Relaxed point defects in PaMg2Au3O6 (P63/mcm)

Each is one defect in a periodic cell, named by the atoms that it adds and removes. Nearby atoms may have rearranged, and its site needn't be the most stable one. Unless it was free, the lattice is the bulk crystal's, which may come from another functional.

One O vacancy (Au18Mg12O35Pa6, charge +2), loosely relaxed in r2SCAN:
71
Lattice="8.4929 4.9034 0 0 9.8068 0 0 0 12.1499" pbc="T T T"
Mg 0.009 3.274 0.004
Pa 2.845 4.903 0.045
Pa 8.448 4.903 0.049
Mg 0.008 6.531 0.001
Pa 5.665 9.813 0.018
O 1.887 3.144 0.984
O 4.818 4.917 1.007
O 7.508 6.597 1.008
O 1.881 6.661 0.98
O 4.66 8.109 0.975
O 7.634 9.811 1.017
O 4.671 11.526 0.97
O 7.508 13.015 1.009
Au 1.478 9.75 2.909
Au 1.913 3.083 3.017
Au 4.771 4.928 3.03
Au 7.584 6.535 3.049
Au 1.87 6.708 3.016
Au 4.658 8.191 3.016
Au 7.589 9.814 3.048
Au 4.684 11.478 3.014
Au 7.561 13.042 3.05
O 1.863 3.19 5.041
O 4.792 4.916 5.041
O 1.854 6.618 5.043
O 4.673 8.151 5.045
O 4.683 11.484 5.047
O 7.548 6.581 5.071
O 7.617 9.812 5.067
O 7.547 13.032 5.075
O 1.894 9.807 5.171
Mg 0.004 3.269 6.083
Pa 2.828 4.905 6.052
Mg 0.002 6.538 6.088
Mg 5.666 6.543 6.055
Mg 2.823 8.186 6.093
Pa 5.657 9.813 6.098
Mg 2.823 11.431 6.091
Mg 5.669 13.078 6.055
Pa 0.031 9.807 6.187
O 3.814 3.218 7.039
O 3.813 6.595 7.037
O 0.984 1.747 7.133
O 0.894 4.899 7.074
O 6.517 4.904 7.076
O 0.98 8.059 7.136
O 6.634 8.108 7.076
O 3.73 9.807 7.145
O 6.637 11.507 7.08
Au 3.812 3.29 9.063
Au 0.934 4.889 9.116
Au 6.588 4.895 9.107
Au 3.814 6.53 9.063
Au 6.613 8.152 9.114
Au 6.621 11.461 9.117
Au 0.973 1.65 9.16
Au 0.963 8.152 9.163
Au 3.678 9.801 9.193
O 3.86 3.304 11.104
O 3.855 6.511 11.106
O 1.008 1.592 11.229
O 0.919 4.895 11.17
O 6.588 4.901 11.16
O 6.644 8.13 11.165
O 1.006 8.209 11.228
O 6.648 11.486 11.164
O 3.573 9.81 11.278
Mg 2.921 1.776 11.969
Mg 2.919 8.038 11.974
Mg 5.673 3.275 12.127
Mg 5.671 6.54 12.126

One Mg vacancy (Au18Mg11O36Pa6, charge -2), loosely relaxed in r2SCAN:
71
Lattice="8.4929 4.9034 0 0 9.8068 0 0 0 12.1499" pbc="T T T"
Pa 2.68 4.806 0.004
Pa 8.49 5.082 0
Mg -0.001 6.664 0.001
Mg 2.832 8.171 0.006
Pa 5.817 9.714 0.004
Mg 2.94 11.377 0
O 4.682 4.852 0.99
O 1.841 6.626 1.03
O 4.666 8.086 1.031
O 1.988 9.808 1.028
O 4.782 11.435 0.989
O 7.521 13.136 0.99
O 2.09 3.093 1.077
O 7.296 6.451 1.075
O 7.594 10.08 1.085
Au 4.696 4.889 3.022
Au 1.875 6.583 3.049
Au 4.692 8.138 3.049
Au 1.929 9.816 3.048
Au 4.746 11.444 3.02
Au 7.543 13.101 3.022
Au 1.93 3.198 3.063
Au 7.469 6.526 3.061
Au 7.586 9.898 3.07
O 1.844 3.211 5.098
O 4.785 4.909 5.071
O 1.857 6.606 5.094
O 7.52 6.603 5.096
O 4.676 8.111 5.094
O 1.961 9.805 5.094
O 7.625 9.803 5.103
O 4.682 11.498 5.071
O 7.522 13.017 5.073
Pa -0.001 0.001 6.071
Mg 2.83 1.635 6.071
Mg 0 3.269 6.072
Pa 2.832 4.902 6.07
Mg 0 6.538 6.074
Mg 5.661 6.537 6.069
Mg 2.832 8.173 6.091
Pa 5.663 9.807 6.069
Mg 5.663 13.075 6.052
O 0.974 1.703 7.046
O 6.646 8.108 7.044
O 3.815 3.204 7.052
O 0.873 4.894 7.051
O 6.529 4.895 7.051
O 3.812 6.593 7.074
O 0.973 8.11 7.074
O 3.707 9.81 7.074
O 6.638 11.508 7.052
Au 1.034 1.633 9.08
Au 3.792 3.227 9.097
Au 6.562 4.892 9.096
Au 0.921 4.972 9.085
Au 3.752 6.534 9.125
Au 6.55 8.096 9.078
Au 0.947 8.192 9.125
Au 3.793 9.781 9.126
Au 6.63 11.483 9.098
O 1.199 1.539 11.067
O 3.826 3.178 11.115
O 6.503 4.895 11.114
O 0.893 5.161 11.074
O 6.392 7.994 11.063
O 6.654 11.525 11.117
O 3.708 6.528 11.157
O 0.97 8.226 11.156
O 3.812 9.752 11.156
Mg 5.55 6.473 12.148
Mg 5.662 13.073 12.141

One Pa vacancy (Au18Mg12O36Pa5, charge -5), loosely relaxed in r2SCAN:
71
Lattice="8.4929 4.9034 0 0 9.8068 0 0 0 12.1499" pbc="T T T"
Mg 0.001 3.111 0
Mg 2.7 8.245 -0.001
Mg 5.805 13.156 0.002
Pa 5.664 9.806 0.091
O 1.889 3.269 1.038
O 4.72 4.903 1.036
O 1.897 6.533 1.035
O 4.67 8.081 0.996
O 7.655 9.81 0.999
O 4.675 11.536 0.998
O 7.374 6.841 1.102
O 2.246 9.803 1.101
O 7.385 12.778 1.096
Au 4.72 4.911 3.05
Au 1.895 6.536 3.05
Au 7.504 6.63 3.035
Au 4.696 8.135 3.019
Au 1.988 9.815 3.035
Au 7.589 9.816 3.021
Au 4.705 11.483 3.021
Au 7.498 12.984 3.032
Au 1.88 3.261 3.051
O 1.859 3.215 5.102
O 4.781 4.905 5.1
O 1.861 6.588 5.101
O 7.517 6.599 5.111
O 4.681 8.103 5.086
O 1.962 9.808 5.11
O 7.633 9.807 5.088
O 4.682 11.511 5.087
O 7.516 13.012 5.108
Pa 5.666 9.806 6.05
Mg 0.002 3.253 6.075
Pa 2.835 4.902 6.098
Mg 5.676 6.529 6.074
Mg 0.001 6.551 6.073
Mg 2.821 8.178 6.073
Pa 0.004 9.804 6.073
Mg 2.819 11.433 6.074
Mg 5.677 13.081 6.072
O 0.981 1.695 7.039
O 6.537 4.899 7.036
O 0.98 8.107 7.036
O 6.635 8.117 7.047
O 3.717 9.803 7.045
O 6.638 11.494 7.046
O 3.815 3.196 7.06
O 0.866 4.899 7.06
O 3.816 6.605 7.061
Au 0.997 1.727 9.113
Au 3.789 3.226 9.125
Au 0.9 4.893 9.128
Au 6.504 4.892 9.112
Au 3.797 6.571 9.128
Au 0.987 8.082 9.112
Au 6.597 8.168 9.098
Au 3.771 9.796 9.096
Au 6.61 11.446 9.096
O 1.118 1.936 11.049
O 6.259 4.904 11.045
O 1.123 7.869 11.047
O 3.828 3.174 11.147
O 6.604 8.173 11.111
O 3.779 9.803 11.11
O 6.609 11.434 11.109
O 0.84 4.901 11.151
O 3.827 6.621 11.15
Pa 2.836 4.897 12.056
Mg 5.8 6.459 12.148
Mg 0.002 6.69 12.145
Mg 2.692 11.358 12.146

One Au vacancy (Au17Mg12O36Pa6, charge -1), loosely relaxed in r2SCAN:
71
Lattice="8.4929 4.9034 0 0 9.8068 0 0 0 12.1499" pbc="T T T"
Mg 2.8 1.616 0.024
Mg 0.001 3.268 0.006
Mg -0.001 6.538 0.004
Mg 5.678 6.537 0.009
Mg 2.803 8.194 0.027
Pa 0.053 9.816 0.001
Pa 5.654 9.807 0.022
Mg 5.679 13.08 0.007
O 1.872 9.808 0.903
O 1.863 3.235 1.004
O 4.787 4.908 0.996
O 1.862 6.575 1.002
O 7.52 6.617 1.007
O 4.672 8.106 1.008
O 7.623 9.811 1
O 4.676 11.513 1.003
O 7.523 13.004 1.001
Au 1.891 3.276 3.036
Au 4.752 4.915 3.037
Au 1.89 6.539 3.036
Au 7.555 6.574 3.036
Au 4.693 8.151 3.038
Au 7.578 9.819 3.036
Au 4.699 11.481 3.037
Au 7.552 13.044 3.036
O 1.863 3.234 5.069
O 4.787 4.907 5.078
O 1.861 6.574 5.07
O 7.519 6.616 5.066
O 4.673 8.107 5.067
O 7.624 9.81 5.072
O 4.678 11.511 5.071
O 7.522 13 5.07
O 1.872 9.806 5.17
Mg 2.803 8.191 6.049
Mg 2.801 11.422 6.049
Mg 0 3.269 6.067
Pa 2.838 4.904 6.099
Mg 5.678 6.536 6.064
Pa 0.046 9.81 6.074
Pa 5.658 9.805 6.053
Mg 8.492 11.441 6.068
Mg 5.68 13.079 6.067
O 0.98 1.757 7.085
O 3.816 3.196 7.073
O 0.869 4.899 7.074
O 6.547 4.902 7.072
O 3.818 6.609 7.072
O 0.977 8.048 7.085
O 6.628 8.123 7.071
O 3.733 9.803 7.074
O 6.631 11.488 7.07
Au 0.952 1.702 9.11
Au 3.789 3.234 9.112
Au 0.913 4.891 9.111
Au 6.586 4.893 9.113
Au 3.8 6.57 9.112
Au 0.946 8.092 9.111
Au 6.606 8.154 9.112
Au 3.77 9.797 9.11
Au 6.611 11.454 9.111
O 0.981 1.759 11.135
O 0.869 4.899 11.148
O 0.976 8.048 11.139
O 3.734 9.803 11.146
O 3.816 3.195 11.15
O 6.55 4.901 11.155
O 3.818 6.608 11.153
O 6.628 8.124 11.153
O 6.631 11.489 11.153
Pa 2.839 4.901 12.125

One interstitial O atom (Au18Mg12O37Pa6, charge -2), loosely relaxed in r2SCAN:
73
Lattice="8.4929 4.9034 0 0 9.8068 0 0 0 12.1499" pbc="T T T"
Pa 2.835 4.904 0.019
Pa 5.665 9.806 0.045
Pa 0.002 0.003 0.422
O 4.67 8.085 0.949
O 1.86 3.219 0.999
O 4.781 4.91 0.995
O 1.865 6.593 0.994
O 7.378 6.836 0.97
O 2.231 9.803 0.972
O 7.656 9.811 0.95
O 4.672 11.535 0.951
O 7.389 12.791 0.976
O 0.008 0.019 2.382
Au 1.863 3.227 3.035
Au 4.764 4.92 3.032
Au 1.881 6.579 3.031
Au 4.688 8.114 3.008
Au 7.626 9.805 3.009
Au 4.683 11.505 3.009
Au 7.335 6.888 3.052
Au 2.307 9.788 3.055
Au 7.34 12.699 3.06
O 1.844 3.187 5.08
O 4.81 4.904 5.078
O 1.848 6.613 5.078
O 7.519 6.597 5.105
O 4.674 8.09 5.08
O 1.96 9.808 5.107
O 7.65 9.807 5.08
O 4.674 11.525 5.079
O 7.515 13.012 5.113
Pa 2.834 4.901 6.031
Pa 5.666 9.806 5.997
Mg 0.001 3.254 6.085
Mg 0.001 6.546 6.088
Mg 5.675 6.533 6.084
Mg 2.827 8.177 6.085
Pa 0.002 9.803 6.055
Mg 2.824 11.431 6.086
Mg 5.674 13.078 6.089
O 6.632 8.126 7.032
O 3.728 9.803 7.033
O 6.632 11.48 7.036
O 0.975 1.682 7.109
O 3.8 3.22 7.058
O 0.896 4.897 7.057
O 6.544 4.9 7.107
O 3.804 6.579 7.053
O 0.979 8.113 7.106
Au 3.776 3.256 9.096
Au 0.937 4.894 9.094
Au 3.781 6.54 9.089
Au 6.597 8.185 9.054
Au 3.796 9.801 9.056
Au 6.602 11.424 9.06
Au 0.941 1.62 9.173
Au 6.619 4.896 9.168
Au 0.941 8.176 9.168
O 3.802 3.223 11.125
O 0.895 4.9 11.124
O 3.803 6.58 11.119
O 6.603 8.181 11.065
O 3.787 9.806 11.067
O 6.604 11.434 11.072
O 0.961 1.657 11.214
O 6.585 4.901 11.208
O 0.957 8.152 11.208
Mg 5.682 6.551 12.083
Mg 2.837 8.193 12.083
Mg 8.478 8.163 12.089
Mg 2.835 11.421 12.091
Mg 8.477 11.453 12.087
Mg 5.685 13.066 12.089

One interstitial Mg atom (Au18Mg13O36Pa6, charge +2), loosely relaxed in r2SCAN:
73
Lattice="8.4929 4.9034 0 0 9.8068 0 0 0 12.1499" pbc="T T T"
Pa 2.835 4.925 0.035
Mg -0.001 6.531 0.032
Mg 5.663 6.536 0.021
Mg 2.829 8.154 0.024
Mg 8.484 8.173 0.028
Pa 5.679 9.792 0.029
Mg 5.674 13.08 0.029
Pa 8.472 14.695 0.021
O 4.772 4.904 1.023
O 1.852 6.595 1.028
O 7.534 6.578 1.02
O 4.689 8.132 1.019
O 7.617 9.803 1.025
O 7.516 13.013 1.026
O 1.801 3.24 1.089
O 1.945 9.728 1.087
O 4.74 11.535 1.086
Mg 2.826 11.428 1.566
Au 1.753 3.424 3.143
Au 4.74 4.934 3.063
Au 1.878 6.545 3.068
Au 7.539 6.555 3.06
Au 4.718 8.157 3.059
Au 1.81 9.597 3.14
Au 7.559 9.814 3.063
Au 4.927 11.507 3.139
Au 7.548 13.052 3.067
O 1.843 3.229 5.139
O 4.782 4.922 5.091
O 1.849 6.612 5.099
O 7.515 6.589 5.09
O 4.701 8.12 5.089
O 1.947 9.781 5.135
O 7.634 9.806 5.096
O 4.711 11.514 5.135
O 7.507 13.001 5.098
Mg 2.832 1.636 6.105
Mg 0.001 3.27 6.101
Mg 5.667 3.271 6.101
Pa 2.836 4.934 6.108
Pa 8.469 4.889 6.102
Mg 0 6.535 6.116
Mg 5.665 6.542 6.084
Mg 2.833 8.17 6.099
Pa 5.688 9.797 6.103
O 0.958 1.698 7.067
O 3.832 3.228 7.069
O 0.883 4.909 7.113
O 6.52 4.902 7.103
O 3.821 6.619 7.105
O 0.963 8.108 7.111
O 6.651 8.102 7.107
O 3.707 9.783 7.066
O 6.647 11.489 7.115
Au 0.746 1.666 9.063
Au 3.923 3.431 9.064
Au 0.926 4.895 9.142
Au 6.592 4.904 9.133
Au 3.795 6.545 9.135
Au 0.937 8.132 9.139
Au 6.609 8.159 9.14
Au 3.819 9.592 9.062
Au 6.625 11.438 9.144
Mg 2.838 1.64 10.64
O 0.923 1.716 11.116
O 3.87 3.252 11.117
O 3.704 9.735 11.116
O 0.902 4.886 11.184
O 6.537 4.899 11.173
O 3.809 6.59 11.175
O 0.968 8.122 11.179
O 6.638 8.111 11.178
O 6.623 11.477 11.185

One interstitial Au atom (Au19Mg12O36Pa6, charge +1), loosely relaxed in r2SCAN:
73
Lattice="8.4929 4.9034 0 0 9.8068 0 0 0 12.1499" pbc="T T T"
Pa 5.674 9.81 0.052
O 1.875 3.211 0.991
O 4.807 4.916 0.989
O 1.867 6.592 0.994
O 7.554 6.592 0.976
O 4.754 7.986 0.99
O 1.877 9.792 0.955
O 7.64 9.809 1
O 4.775 11.649 0.991
O 7.538 13.035 0.984
Au 3.661 9.85 2.768
Au 1.892 3.227 3.02
Au 4.797 4.923 3.022
Au 1.87 6.556 3.023
Au 7.566 6.626 3.023
Au 4.891 7.675 3.035
Au 7.593 9.801 3.026
Au 4.935 11.963 3.036
Au 7.501 13.007 3.029
Au 1.163 9.703 3.098
O 1.865 3.213 5.049
O 4.795 4.912 5.052
O 1.855 6.588 5.052
O 7.541 6.586 5.071
O 4.73 8.026 5.057
O 1.895 9.791 5.129
O 7.626 9.807 5.05
O 4.746 11.601 5.057
O 7.523 13.032 5.072
Pa 5.663 9.806 6.017
Mg 2.831 1.647 6.052
Mg 0.007 3.272 6.068
Mg 5.674 3.276 6.111
Pa 2.834 4.902 6.074
Mg 0.002 6.531 6.069
Mg 5.672 6.534 6.1
Mg 2.829 8.155 6.062
Pa 8.49 4.904 6.169
O 3.736 9.806 7.04
O 0.997 1.729 7.071
O 3.805 3.209 7.064
O 0.879 4.896 7.059
O 6.498 4.904 7.075
O 3.804 6.595 7.063
O 0.982 8.071 7.075
O 6.638 8.141 7.059
O 6.641 11.467 7.06
Au 0.982 1.685 9.097
Au 3.782 3.243 9.092
Au 0.923 4.895 9.098
Au 6.558 4.9 9.095
Au 3.787 6.567 9.093
Au 0.963 8.115 9.1
Au 6.612 8.194 9.1
Au 3.766 9.803 9.111
Au 6.624 11.425 9.101
O 1.007 1.724 11.123
O 3.815 3.215 11.122
O 0.891 4.899 11.139
O 6.516 4.906 11.116
O 3.812 6.593 11.123
O 0.994 8.076 11.125
O 6.643 8.155 11.143
O 6.649 11.461 11.144
O 3.743 9.81 11.189
Pa 0.007 9.809 12.045
Mg 2.836 1.661 12.122
Mg 0.017 3.274 12.124
Mg 5.69 3.287 12.074
Pa 2.847 4.904 12.124
Mg 0.013 6.533 12.128
Mg 5.687 6.531 12.083
Mg 2.836 8.148 12.122

Mg in place of one Au atom (Au17Mg13O36Pa6, charge +1), loosely relaxed in r2SCAN:
72
Lattice="8.4929 4.9034 0 0 9.8068 0 0 0 12.1499" pbc="T T T"
Mg 2.82 1.631 0.004
Mg 5.665 3.278 0
Mg 5.663 6.533 0.001
Mg 2.821 8.177 0.005
Mg 8.492 8.172 0.008
Mg 8.49 11.442 0.004
O 1.86 3.222 1.009
O 4.772 4.911 1.002
O 1.855 6.589 1.009
O 7.524 6.594 1.013
O 4.673 8.129 1.014
O 7.592 9.812 1.004
O 4.676 11.493 1.011
O 7.526 13.026 1.009
O 1.919 9.81 1.129
Au 1.884 3.234 3.037
Au 4.735 4.915 3.036
Au 1.86 6.572 3.037
Au 7.557 6.551 3.037
Au 4.672 8.165 3.037
Mg 2.309 9.802 3.037
Au 7.556 9.813 3.036
Au 4.676 11.463 3.036
Au 7.563 13.064 3.037
O 1.919 9.81 4.945
O 1.86 3.222 5.065
O 4.773 4.91 5.07
O 1.855 6.588 5.065
O 7.524 6.592 5.062
O 4.673 8.129 5.06
O 7.593 9.811 5.069
O 4.675 11.491 5.062
O 7.527 13.026 5.065
Mg 2.819 1.631 6.068
Mg 5.664 3.277 6.073
Pa 2.835 4.905 6.114
Mg 5.662 6.533 6.072
Mg 2.82 8.177 6.068
Mg 8.491 8.172 6.066
Pa 0.013 9.808 6.083
Pa 5.661 9.809 6.115
Mg 8.489 11.443 6.069
O 0.987 1.695 7.065
O 3.81 3.196 7.072
O 0.863 4.899 7.07
O 6.542 4.902 7.069
O 3.812 6.611 7.071
O 0.985 8.112 7.067
O 6.635 8.102 7.071
O 3.682 9.804 7.063
O 6.639 11.512 7.071
Au 0.97 1.661 9.111
Au 3.785 3.229 9.111
Au 0.901 4.888 9.111
Au 6.581 4.893 9.111
Au 3.795 6.569 9.111
Au 0.96 8.14 9.111
Au 6.609 8.131 9.112
Au 3.718 9.792 9.111
Au 6.622 11.483 9.111
O 0.988 1.696 11.156
O 3.812 3.196 11.151
O 0.863 4.898 11.152
O 6.542 4.901 11.152
O 3.813 6.612 11.152
O 0.986 8.111 11.156
O 6.635 8.103 11.153
O 3.682 9.804 11.16
O 6.639 11.511 11.152
Pa 2.832 4.905 12.111
Pa 0.012 9.81 12.142
Pa 5.66 9.809 12.109

Pa in place of one Mg atom (Au18Mg11O36Pa7, charge +3), loosely relaxed in r2SCAN:
72
Lattice="8.4929 4.9034 0 0 9.8068 0 0 0 12.1499" pbc="T T T"
Pa 3.015 5.009 0.043
Pa 0 9.599 0.05
Pa 5.484 9.913 0.042
O 1.895 3.243 0.982
O 4.918 4.941 1.017
O 1.883 6.581 0.997
O 7.524 6.552 0.984
O 4.692 8.149 0.998
O 1.926 9.801 1.001
O 7.577 9.831 0.982
O 4.595 11.598 1.016
O 7.479 12.889 1.018
Au 1.909 6.554 3.046
Au 4.702 8.173 3.045
Au 1.893 9.799 3.049
Au 1.875 3.25 3.054
Au 4.808 4.931 3.062
Au 7.541 6.558 3.055
Au 7.576 9.813 3.053
Au 4.671 11.506 3.06
Au 7.515 12.987 3.063
O 1.854 3.21 5.067
O 4.797 4.908 5.081
O 1.861 6.597 5.068
O 7.515 6.6 5.068
O 4.687 8.122 5.068
O 1.949 9.81 5.071
O 7.622 9.813 5.066
O 4.684 11.512 5.079
O 7.509 13.011 5.082
Mg 2.831 1.637 6.076
Mg 0.002 3.27 6.063
Mg 5.663 3.27 6.095
Pa 2.839 4.909 6.073
Mg 5.663 6.538 6.076
Mg 2.832 8.174 6.071
Pa 5.655 9.813 6.073
Mg 8.492 11.442 6.075
Pa 8.492 14.703 6.077
O 0.98 1.704 7.067
O 3.802 3.217 7.089
O 0.867 4.899 7.066
O 6.545 4.901 7.09
O 3.812 6.603 7.075
O 0.976 8.106 7.077
O 6.645 8.106 7.066
O 3.702 9.805 7.078
O 6.636 11.49 7.088
Au 0.966 1.637 9.076
Au 3.785 3.28 9.114
Au 0.941 4.924 9.074
Au 6.612 4.882 9.114
Au 3.826 6.599 9.096
Au 0.956 8.11 9.098
Au 6.586 8.154 9.074
Au 3.709 9.819 9.1
Au 6.592 11.444 9.113
O 0.995 1.568 11.139
O 0.98 4.981 11.135
O 3.883 6.66 11.147
O 0.993 8.024 11.148
O 6.526 8.158 11.137
O 3.618 9.839 11.149
O 3.787 3.27 11.165
O 6.604 4.89 11.167
O 6.601 11.45 11.165
Mg 2.822 1.641 12.147
Pa 0.005 3.271 12.053
Mg 5.664 3.269 12.14
Mg 0.004 6.528 12.148
Mg 5.675 6.545 12.143
Mg 2.833 8.175 12.141

Pa in place of one Au atom (Au17Mg12O36Pa7, charge +4), loosely relaxed in r2SCAN:
72
Lattice="8.4929 4.9034 0 0 9.8068 0 0 0 12.1499" pbc="T T T"
Mg 0.007 3.264 0.039
Mg 5.629 3.266 0.048
Mg 0.009 6.548 0.035
Mg 5.629 6.54 0.051
O 1.874 3.179 1.019
O 4.738 4.902 1.025
O 7.593 6.487 1.002
O 1.878 6.629 1.019
O 4.67 8.16 1.019
O 7.588 9.819 1.013
O 4.665 11.453 1.016
O 7.603 13.139 1
O 1.945 9.808 1.091
Au 1.889 3.137 3.036
Au 4.689 4.888 3.036
Au 7.658 6.443 3.037
Au 1.882 6.659 3.037
Au 4.657 8.199 3.037
Pa 2.013 9.804 3.039
Au 7.548 9.83 3.036
Au 4.627 11.401 3.036
Au 7.7 13.191 3.036
O 4.74 4.901 5.048
O 1.945 9.81 4.985
O 1.875 3.179 5.054
O 7.595 6.485 5.071
O 1.88 6.628 5.054
O 4.671 8.159 5.056
O 7.589 9.818 5.06
O 4.667 11.452 5.057
O 7.606 13.14 5.073
Mg 0.008 3.263 6.034
Mg 5.631 3.266 6.024
Mg 0.011 6.548 6.038
Mg 5.63 6.539 6.022
Pa 2.823 4.9 6.121
Mg 2.871 1.678 6.187
Mg 2.874 8.123 6.187
Pa 5.691 9.81 6.168
Pa 8.391 4.907 6.387
O 1.015 1.712 7.081
O 3.825 3.213 7.082
O 0.866 4.899 7.064
O 6.383 4.899 7.089
O 3.829 6.586 7.08
O 1.015 8.098 7.082
O 6.656 8.061 7.057
O 3.673 9.801 7.071
O 6.661 11.556 7.056
Au 1.011 1.724 9.112
Au 3.796 3.245 9.111
Au 0.896 4.897 9.111
Au 6.406 4.89 9.111
Au 3.809 6.569 9.111
Au 0.995 8.103 9.112
Au 6.632 8.102 9.111
Au 3.727 9.795 9.112
Au 6.649 11.527 9.111
O 1.014 1.712 11.142
O 3.824 3.214 11.14
O 6.383 4.899 11.134
O 3.828 6.588 11.143
O 1.013 8.098 11.142
O 0.865 4.898 11.159
O 6.654 8.062 11.167
O 3.671 9.801 11.153
O 6.659 11.555 11.165
Pa 8.389 4.907 11.837
Mg 2.87 1.68 12.034
Mg 2.872 8.123 12.037
Pa 2.822 4.901 12.102
Pa 5.689 9.81 12.055

Au in place of one Mg atom (Au19Mg11O36Pa6, charge +1), loosely relaxed in r2SCAN:
72
Lattice="8.4929 4.9034 0 0 9.8068 0 0 0 12.1499" pbc="T T T"
Mg 5.624 3.255 0.007
Mg 5.603 6.472 0.038
Pa 5.669 9.802 0.005
Mg 2.879 11.417 0.001
Pa 8.429 4.883 0.107
O 1.859 3.174 1.009
O 4.666 4.863 0.997
O 1.885 6.644 0.984
O 4.721 8.155 0.994
O 1.951 9.844 1.008
O 7.76 9.786 0.963
O 4.7 11.47 1.002
O 7.477 12.939 1.011
O 7.22 6.228 1.188
Au 4.673 4.885 3.043
Au 1.91 6.598 3.02
Au 4.725 8.168 3.041
Au 1.914 9.832 3.047
Au 7.646 9.792 3.011
Au 4.718 11.456 3.044
Au 1.827 3.208 3.05
Au 7.524 13.002 3.051
Au 7.419 6.419 3.167
O 7.595 9.808 5.036
O 1.849 3.198 5.067
O 4.801 4.907 5.074
O 1.868 6.615 5.054
O 4.693 8.117 5.075
O 1.943 9.814 5.082
O 4.685 11.506 5.075
O 7.518 13.017 5.085
O 7.509 6.615 5.162
Pa 2.839 4.909 6.039
Mg 8.491 11.441 6.036
Mg 2.826 1.637 6.074
Mg 5.662 3.268 6.082
Mg 5.661 6.541 6.113
Mg 2.833 8.174 6.067
Mg 8.491 8.173 6.075
Pa 5.66 9.808 6.071
Pa 8.491 14.707 6.104
O 0.859 4.899 6.986
O 0.99 1.703 7.085
O 3.797 3.218 7.068
O 6.529 4.883 7.096
O 3.812 6.597 7.066
O 0.983 8.101 7.075
O 6.63 8.134 7.115
O 3.703 9.806 7.075
O 6.643 11.491 7.075
Au 0.986 5.075 8.982
Au 0.968 1.702 9.102
Au 3.767 3.234 9.103
Au 6.564 4.857 9.129
Au 3.832 6.6 9.099
Au 6.68 8.102 9.142
Au 0.937 8.218 9.106
Au 3.766 9.8 9.106
Au 6.615 11.431 9.11
O 1.062 5.358 10.96
O 1.014 1.707 11.141
O 3.778 3.201 11.142
O 3.861 6.673 11.138
O 3.745 9.815 11.148
O 6.517 4.858 11.166
O 6.728 8.011 11.189
O 0.958 8.247 11.153
O 6.628 11.45 11.16
Au 0.081 3.228 12.143
Pa 2.828 4.975 12.053
Mg 0.034 6.628 12.11
Mg 2.831 8.219 12.143

Au in place of one Mg atom (Au19Mg11O36Pa6, charge -1), loosely relaxed in r2SCAN:
72
Lattice="8.4929 4.9034 0 0 9.8068 0 0 0 12.1499" pbc="T T T"
Pa 0.002 0.099 0.005
Pa 2.749 4.855 0
Mg 5.541 6.466 0.001
Mg 0.005 6.682 0.001
Mg 2.836 8.175 0.005
Pa 5.75 9.755 0.005
Mg 2.954 11.373 0.001
O 4.704 4.858 0.998
O 1.859 6.619 1.027
O 4.672 8.109 1.028
O 1.975 9.803 1.027
O 4.768 11.457 0.998
O 7.517 13.109 0.998
O 2.146 3.084 1.095
O 7.247 6.382 1.107
O 7.586 10.132 1.098
Au 4.707 4.896 3.036
Au 4.736 11.457 3.034
Au 7.533 13.091 3.036
Au 1.959 3.198 3.087
Au 7.439 6.491 3.096
Au 1.888 6.585 3.052
Au 4.696 8.156 3.051
Au 1.919 9.815 3.052
Au 7.581 9.932 3.09
O 1.846 3.21 5.105
O 4.796 4.909 5.077
O 1.861 6.607 5.09
O 7.52 6.602 5.111
O 4.678 8.114 5.09
O 1.959 9.805 5.091
O 7.625 9.804 5.107
O 4.68 11.505 5.077
O 7.518 13.012 5.08
Mg 2.83 1.637 6.075
Mg 0.002 3.269 6.074
Pa 2.842 4.904 6.071
Mg 0.001 6.537 6.074
Mg 5.663 6.538 6.076
Mg 2.834 8.174 6.085
Pa 0.001 9.801 6.08
Pa 5.657 9.81 6.073
Mg 5.663 13.075 6.067
O 0.976 1.703 7.044
O 0.874 4.896 7.038
O 6.646 8.111 7.041
O 3.814 3.208 7.063
O 6.532 4.893 7.063
O 3.816 6.598 7.072
O 0.978 8.104 7.074
O 3.702 9.81 7.074
O 6.637 11.505 7.062
Au 1.053 1.608 9.06
Au 3.788 3.241 9.101
Au 6.569 4.887 9.101
Au 0.939 5.024 9.054
Au 3.762 6.545 9.116
Au 6.515 8.092 9.058
Au 0.949 8.188 9.117
Au 3.783 9.787 9.117
Au 6.616 11.476 9.101
O 1.243 1.493 11.05
O 0.935 5.254 11.041
O 6.334 7.982 11.048
O 3.824 3.2 11.125
O 6.525 4.891 11.124
O 6.64 11.513 11.127
O 3.733 6.549 11.155
O 0.979 8.212 11.154
O 3.792 9.76 11.153
Au 8.492 8.173 12.119
Mg 5.664 13.076 12.145
